Relaxed surfaces of SrSnGe (P3m1)

Miller indices refer to the conventional cell with roughly a = 4.3 Å, c = 5.3 Å. A slab's termination, or an adsorbate's site, needn't be the most stable one. Unless it was free, the lattice is the bulk crystal's, which may come from another functional.

A (01-11) slab (5 Ge, 5 Sn and 5 Sr atoms), relaxed in r2SCAN+rVV10 with the first 3 atoms held:
15
Lattice="4.3223 0 0 -2.1611 6.5247 0 0 0 28.0332" pbc="T T F"
Sn 0 0.382 13.832
Sr 0 4.291 14.141
Ge 2.161 2.029 14.201
Sn 2.161 2.349 7.54
Sr 2.161 6.166 8.017
Ge 0 3.802 8.189
Sn 0 4.684 10.818
Sr 2.161 2.077 11.016
Ge 2.161 6.316 11.155
Sn 2.161 2.62 16.881
Sr 2.161 6.51 17.232
Ge 0 4.235 17.285
Sn 0 4.956 20.032
Sr 2.161 2.266 20.251
Ge 2.161 6.497 20.439

A (21-33) slab (10 Ge, 10 Sn and 10 Sr atoms), relaxed in r2SCAN+rVV10 with the first 10 atoms held:
30
Lattice="6.8733 0 0 -1.359 11.3546 0 0 0 26.4478" pbc="T T F"
Sr 1.433 8.398 11.427
Sn 4.596 2.195 12.132
Ge 5.48 7.237 12.1
Sr 1.433 0.994 12.535
Sn 3.237 6.146 13.239
Ge 4.121 11.188 13.208
Sr 0.074 4.945 13.643
Ge 4.121 3.784 14.316
Sn 1.878 10.097 14.347
Sr 5.588 8.895 14.751
Sn 1.25 9.225 8.012
Sr 4.575 7.981 8.298
Ge 1.366 6.692 8.578
Sn 0.796 1.844 8.718
Sr 4.403 0.606 9.204
Ge -0.084 10.749 9.788
Sn 6.094 5.594 9.89
Sr 2.818 4.439 10.223
Ge -0.026 3.227 10.972
Sn 4.675 9.629 11.094
Ge 2.669 7.706 15.355
Sn 1.91 2.697 15.458
Sr 5.575 1.495 15.944
Ge 2.628 0.328 16.554
Sn 0.574 6.591 16.66
Sr 4.072 5.386 16.986
Ge 0.621 4.056 17.377
Sn -0.892 10.675 17.882
Ge 5.756 8.09 18.042
Sr 2.612 9.315 17.97

A (12-33) slab (10 Ge, 10 Sn and 10 Sr atoms), relaxed in r2SCAN+rVV10 with the first 12 atoms held:
30
Lattice="6.8733 0 0 1.359 11.3546 0 0 0 25.7092" pbc="T T F"
Ge 8.12 10.545 11.024
Sr 2.714 0.498 11.327
Sn 5.877 1.765 11.362
Ge 1.247 3.141 12.132
Sr 4.073 4.448 12.435
Sn 7.236 5.715 12.47
Ge 2.606 7.092 13.239
Sr 5.432 8.399 13.543
Sn 1.722 9.666 13.578
Ge 3.965 11.043 14.347
Sr 5.432 0.995 14.651
Sn 1.722 2.262 14.685
Sn 3.022 1.349 7.863
Sr 6.508 0.034 8.107
Ge 4.335 10.158 8.291
Ge 5.144 2.714 8.88
Sn 4.427 5.262 8.984
Sr 1.189 3.97 9.089
Ge 6.577 6.585 9.909
Sr 2.654 7.89 10.138
Sn 5.891 9.171 10.247
Ge 3.915 3.648 15.552
Sr 6.886 5.005 15.777
Sn 3.208 6.259 15.878
Ge 5.427 7.546 16.668
Sr 1.373 8.895 16.886
Sn 4.644 10.064 16.905
Sr 1.72 1.436 17.805
Sn 5.216 2.742 17.778
Ge 5.384 0.161 17.865

A (11-22) slab (9 Ge, 9 Sn and 9 Sr atoms), relaxed in r2SCAN+rVV10 with the first 9 atoms held:
27
Lattice="6.8733 0 0 0 7.4864 0 0 0 29.558" pbc="T T F"
Sn 4.596 1.248 12.741
Sr 1.433 0 12.962
Ge 5.48 6.239 13.456
Sn 3.237 4.991 14.421
Sr 0.074 3.743 14.643
Ge 4.121 2.495 15.137
Sn 1.878 1.248 16.102
Sr 5.588 0 16.323
Ge 2.762 6.239 16.817
Sn 2.496 5.028 7.873
Sr 5.899 3.789 8.1
Ge 2.798 2.469 8.271
Sn 0.623 1.216 9.305
Sr 4.255 0.022 9.559
Ge 1.315 6.194 10.033
Sn 5.996 4.993 11.124
Sr 2.806 3.723 11.288
Ge 6.842 2.465 11.751
Sn 0.495 5.026 17.767
Sr 4.219 3.752 18.021
Ge 1.323 2.505 18.42
Sn 6.025 1.234 19.451
Sr 2.806 0.033 19.76
Ge 6.789 6.249 20.208
Sr 1.217 3.689 21.239
Ge 4.517 2.499 21.27
Sn 4.586 5.075 21.301

A (10-11) slab (5 Ge, 5 Sn and 5 Sr atoms), relaxed in r2SCAN+rVV10 with the first 5 atoms held:
15
Lattice="4.3223 0 0 2.1611 6.5247 0 0 0 29.3383" pbc="T T F"
Ge 4.322 5.773 12.44
Sn 4.322 3.41 13.832
Sr 4.322 0.078 14.545
Ge 2.161 3.626 15.506
Sn 2.161 1.263 16.898
Sn 2.161 1.682 7.673
Sr 4.322 4.612 8.387
Ge 4.322 1.426 9.307
Sn 2.161 5.653 10.783
Sr 2.161 2.257 11.429
Sr 4.322 4.427 17.635
Ge 4.322 1.417 18.562
Sn 2.161 5.652 19.999
Sr 2.161 2.182 20.691
Ge 4.322 4.95 21.374

A (11-23) slab (10 Ge, 10 Sn and 10 Sr atoms), relaxed in r2SCAN+rVV10 with the first 12 atoms held:
30
Lattice="7.4864 0 0 3.7432 8.4021 0 0 0 28.7305" pbc="T T F"
Sn 2.495 4.872 11.824
Ge 4.991 5.595 12.702
Sr 7.486 0.061 12.783
Sn 6.239 3.204 13.198
Ge 8.734 3.927 14.076
Sr 7.486 6.795 14.157
Sn 2.495 1.536 14.573
Ge 4.991 2.26 15.451
Sr 3.743 5.128 15.532
Sn 9.982 8.271 15.948
Ge 1.248 0.592 16.825
Sr 7.486 3.46 16.907
Sn 2.458 2.156 8.222
Ge 5.012 2.267 8.448
Sr 3.812 5.234 8.739
Sn 9.882 8.278 8.966
Ge 1.198 0.486 9.919
Sr 7.434 3.427 10
Sn 6.307 6.599 10.427
Ge 8.778 7.263 11.337
Sr 3.758 1.681 11.435
Sn 6.202 6.6 17.406
Ge 8.725 7.345 18.233
Sr 3.667 1.806 18.319
Sn 2.527 4.971 18.654
Sr 7.508 0.23 19.566
Ge 4.908 5.667 19.743
Sn 6.1 3.233 20.147
Ge 8.74 3.233 20.319
Sr 7.654 6.157 20.84

A (02-23) slab (10 Ge, 10 Sn and 10 Sr atoms), relaxed in r2SCAN+rVV10 with the first 12 atoms held:
30
Lattice="4.3223 0 0 -2.1611 15.5031 0 0 0 27.5196" pbc="T T F"
Sr 2.161 11.815 11.571
Sn 2.161 7.922 12.041
Ge 0 9.61 12.077
Sr 0 5.419 12.861
Sn 0 1.526 13.332
Ge 2.161 3.214 13.368
Sr 0 14.526 14.152
Sn 0 10.634 14.622
Ge 2.161 12.322 14.658
Sr 2.161 8.13 15.442
Sn 2.161 4.238 15.912
Ge 0 5.926 15.949
Sr 2.161 14.878 7.918
Sn 2.161 11.284 8.052
Ge 0 12.828 8.437
Sr 0 8.853 9.063
Sn 0 5.101 9.261
Ge 2.161 6.617 9.618
Sr 2.161 2.768 10.301
Ge 0 0.514 10.764
Sn 0 14.323 10.82
Sr 0 1.756 16.702
Sn 2.161 13.334 17.265
Ge 0 14.988 17.256
Sr 0 10.818 18.056
Sn 0 7.104 18.505
Ge 2.161 8.672 18.613
Sr 2.161 4.648 19.285
Sn 2.161 0.922 19.562
Ge 0 2.4 19.91

A (21-31) slab (10 Ge, 10 Sn and 10 Sr atoms), relaxed in r2SCAN+rVV10 with the first 12 atoms held:
30
Lattice="6.8733 0 0 0.0782 9.1978 0 0 0 28.4561" pbc="T T F"
Sn 1.878 8.496 11.803
Sr 2.792 3.078 12.121
Ge 4.121 7.107 12.55
Sn 5.955 2.368 13.171
Sr 0.074 6.148 13.489
Ge 1.325 0.979 13.918
Sn 3.237 5.438 14.538
Sr 4.151 0.02 14.856
Ge 5.48 4.049 15.285
Sn 0.519 8.508 15.906
Sr 1.433 3.09 16.224
Ge 2.762 7.119 16.653
Sn 3.862 8.888 7.583
Sr 4.347 3.174 8.13
Ge 5.174 6.681 8.155
Sn 0.76 2.634 8.852
Sr 1.454 6.236 9.171
Ge 2.592 0.858 9.749
Sn 4.613 5.494 10.49
Sr 5.598 0.022 10.61
Ge 6.798 3.988 11.108
Sn 4.587 2.363 17.264
Sr 5.463 6.1 17.748
Ge 6.748 0.909 17.992
Sn 1.963 5.524 18.667
Sr 2.739 9.151 19.167
Ge 3.559 3.524 19.486
Sr 6.755 3.153 20.237
Sn 6.063 8.733 20.221
Ge 0.44 6.456 20.62

A (11-20) slab (7 Ge, 7 Sn and 7 Sr atoms), relaxed in r2SCAN+rVV10:
21
Lattice="5.3442 0 0 0 7.4864 0 0 0 28.3668" pbc="T T F"
Ge 2.683 2.437 7.505
Sn 2.496 5.073 7.51
Sr 0.017 0.159 7.581
Sr 5.267 3.706 9.605
Ge 3.449 6.232 9.8
Sn 2.458 1.27 9.905
Ge 3.586 2.488 12.029
Sn 2.417 4.948 11.973
Sr 0.08 7.42 12
Sn 2.46 1.225 14.183
Sr 0.136 3.721 14.183
Ge 3.513 6.183 14.183
Ge 3.586 2.488 16.338
Sn 2.417 4.948 16.394
Sr 0.08 7.42 16.367
Sn 2.458 1.27 18.462
Ge 3.449 6.232 18.566
Sr 5.267 3.706 18.762
Sr 0.017 0.159 20.786
Ge 2.683 2.437 20.861
Sn 2.496 5.073 20.857

A (03-32) slab (10 Ge, 10 Sn and 10 Sr atoms), relaxed in r2SCAN+rVV10 with the first 10 atoms held:
30
Lattice="4.3223 0 0 0 17.6944 0 0 0 26.5565" pbc="T T F"
Ge 2.161 5.767 11.741
Sr 0 8.005 12.073
Sn 2.161 10.635 12.222
Ge 0 12.194 12.872
Sr 2.161 14.431 13.204
Sn 0 17.061 13.353
Ge 2.161 0.925 14.002
Sr 0 3.163 14.334
Sn 2.161 5.793 14.483
Ge 0 7.351 15.133
Sn 2.161 2.683 7.23
Ge 0 3.576 8.552
Sr 2.161 6.114 8.688
Sn 0 8.828 8.708
Ge 2.161 10.228 9.469
Sr 0 12.571 9.742
Sn 2.161 15.319 9.716
Sr 2.161 1.329 10.725
Ge 0 16.563 10.66
Sn 0 4.162 11.162
Sr 2.161 9.649 15.456
Sn 0 12.382 15.573
Ge 2.161 13.727 16.59
Sr 0 16.15 16.578
Sn 2.161 1.163 16.837
Ge 0 2.599 17.518
Sr 2.161 4.899 17.728
Sn 0 7.588 17.97
Ge 2.161 9.075 18.593
Sr 0 11.255 18.578
